Relaxed crystal structures

YCo2 (Fd-3m), relaxed in r2SCAN:
{"group": "Fd-3m", "origin": 2, "cell": {"a": 7.174}, "sites": [["Y", "8a", 0.125, 0.125, 0.125], ["Co", "16d", 0.5, 0.5, 0.5]]}

YCo2 (Fd-3m), no spin, relaxed in r2SCAN:
{"group": "Fd-3m", "origin": 2, "cell": {"a": 7.049}, "sites": [["Y", "8a", 0.125, 0.125, 0.125], ["Co", "16d", 0.5, 0.5, 0.5]]}

PuCo2 (Fd-3m), relaxed in r2SCAN:
{"group": "Fd-3m", "origin": 2, "cell": {"a": 7.143}, "sites": [["Pu", "8a", 0.125, 0.125, 0.125], ["Co", "16d", 0.5, 0.5, 0.5]]}

UCo (I213), relaxed in r2SCAN:
{"group": "I2_13", "cell": {"a": 6.258}, "sites": [["U", "8a", 0.0349, 0.0349, 0.0349], ["Co", "8a", 0.2968, 0.2968, 0.2968]]}

La3Co8 (Im-3m), relaxed in r2SCAN:
{"group": "Im-3m", "cell": {"a": 8.951}, "sites": [["La", "12e", 0.2787, 0, 0], ["Co", "8c", 0.25, 0.25, 0.25], ["Co", "24h", 0, 0.3364, 0.3364]]}

LuCo2 (Fd-3m), relaxed in r2SCAN:
{"group": "Fd-3m", "origin": 2, "cell": {"a": 7.053}, "sites": [["Lu", "8a", 0.125, 0.125, 0.125], ["Co", "16d", 0.5, 0.5, 0.5]]}

GdCo2 (Fd-3m), relaxed in r2SCAN:
{"group": "Fd-3m", "origin": 2, "cell": {"a": 7.212}, "sites": [["Gd", "8a", 0.125, 0.125, 0.125], ["Co", "16d", 0.5, 0.5, 0.5]]}

LuYCo4 (F-43m), relaxed in r2SCAN:
{"group": "F-43m", "cell": {"a": 7.11}, "sites": [["Y", "4a", 0, 0, 0], ["Lu", "4c", 0.25, 0.25, 0.25], ["Co", "16e", 0.6246, 0.6246, 0.6246]]}

HfCo2 (Fd-3m), relaxed in r2SCAN:
{"group": "Fd-3m", "origin": 2, "cell": {"a": 6.89}, "sites": [["Hf", "8a", 0.125, 0.125, 0.125], ["Co", "16d", 0.5, 0.5, 0.5]]}

LuYCo4 (P-3m1), relaxed in r2SCAN:
{"group": "P-3m1", "cell": {"a": 4.984, "c": 8.484}, "sites": [["Y", "2d", "1/3", "2/3", 0.0663], ["Lu", "2d", "1/3", "2/3", 0.4377], ["Co", "1a", 0, 0, 0], ["Co", "1b", 0, 0, 0.5], ["Co", "6i", 0.835, 0.165, 0.2549]]}

LuYCo4 (P-3m1), no spin, relaxed in r2SCAN:
{"group": "P-3m1", "cell": {"a": 4.941, "c": 8.111}, "sites": [["Y", "2d", "1/3", "2/3", 0.0677], ["Lu", "2d", "1/3", "2/3", 0.4373], ["Co", "1a", 0, 0, 0], ["Co", "1b", 0, 0, 0.5], ["Co", "6i", 0.8337, 0.1663, 0.2546]]}

LuYCo4 (Immm), relaxed in r2SCAN:
{"group": "Immm", "cell": {"a": 3.857, "b": 6.691, "c": 7.933}, "sites": [["Lu", "2a", 0, 0, 0], ["Y", "2c", 0.5, 0.5, 0], ["Co", "8l", 0, 0.3334, 0.2551]]}

LuYCo4 (Immm), no spin, relaxed in r2SCAN:
{"group": "Immm", "cell": {"a": 3.783, "b": 6.558, "c": 7.884}, "sites": [["Lu", "2a", 0, 0, 0], ["Y", "2c", 0.5, 0.5, 0], ["Co", "8l", 0, 0.3333, 0.2532]]}

Lu2FeCo3 (P4332), relaxed in r2SCAN:
{"group": "P4_332", "cell": {"a": 7.11}, "sites": [["Lu", "8c", -0.0018, -0.0018, -0.0018], ["Fe", "4b", 0.625, 0.625, 0.625], ["Co", "12d", 0.125, 0.3735, 0.8765]]}

Lu2Co3Ni (P4332), relaxed in r2SCAN:
{"group": "P4_332", "cell": {"a": 7.051}, "sites": [["Lu", "8c", 0.001, 0.001, 0.001], ["Ni", "4b", 0.625, 0.625, 0.625], ["Co", "12d", 0.125, 0.3778, 0.8722]]}

LuZrCo4 (F-43m), relaxed in r2SCAN:
{"group": "F-43m", "cell": {"a": 6.984}, "sites": [["Lu", "4a", 0, 0, 0], ["Zr", "4c", 0.25, 0.25, 0.25], ["Co", "16e", 0.6249, 0.6249, 0.6249]]}

LuZrCo4 (F-43m), relaxed in PBEsol:
{"group": "F-43m", "cell": {"a": 6.846}, "sites": [["Lu", "4a", 0, 0, 0], ["Zr", "4c", 0.25, 0.25, 0.25], ["Co", "16e", 0.6252, 0.6252, 0.6252]]}

Lu5Zr3Co16 (P-43m), relaxed in r2SCAN:
{"group": "P-43m", "cell": {"a": 6.999}, "sites": [["Lu", "1a", 0, 0, 0], ["Zr", "3c", 0, 0.5, 0.5], ["Lu", "4e", 0.2498, 0.2498, 0.2498], ["Co", "4e", 0.6246, 0.6246, 0.6246], ["Co", "12i", 0.1265, 0.1265, 0.6229]]}

Lu5Zr3Co16 (P-4m2), relaxed in r2SCAN:
{"group": "P-4m2", "cell": {"a": 4.907, "c": 14.346}, "sites": [["Zr", "1a", 0, 0, 0], ["Zr", "2g", 0, 0.5, 0.1202], ["Lu", "2f", 0.5, 0.5, 0.2443], ["Lu", "2g", 0, 0.5, 0.6295], ["Lu", "1d", 0, 0, 0.5], ["Co", "4j", 0.2477, 0, 0.1815], ["Co", "4j", 0.2497, 0, 0.6923], ["Co", "4k", 0.2487, 0.5, 0.4361], ["Co", "4k", 0.2491, 0.5, 0.94]]}

Lu5Zr3Co16 (P3m1), relaxed in r2SCAN:
{"group": "P3m1", "cell": {"a": 4.933, "c": 16.433}, "sites": [["Zr", "1a", 0, 0, 0.094], ["Zr", "1a", 0, 0, 0.9111], ["Zr", "1c", "2/3", "1/3", 0.1569], ["Lu", "1c", "2/3", "1/3", 0.3439], ["Lu", "1a", 0, 0, 0.4075], ["Lu", "1a", 0, 0, 0.5937], ["Lu", "1b", "1/3", "2/3", 0.6583], ["Lu", "1b", "1/3", "2/3", 0.8472], ["Co", "1b", "1/3", "2/3", 0.1232], ["Co", "1b", "1/3", "2/3", 0.3762], ["Co", "1c", "2/3", "1/3", 0.624], ["Co", "1c", "2/3", "1/3", 0.8817], ["Co", "3d", 0.5004, 0.4996, 0.0034], ["Co", "3d", 0.4998, 0.5002, 0.5007], ["Co", "3d", 0.1671, 0.8329, 0.248], ["Co", "3d", 0.8324, 0.1676, 0.7538]]}
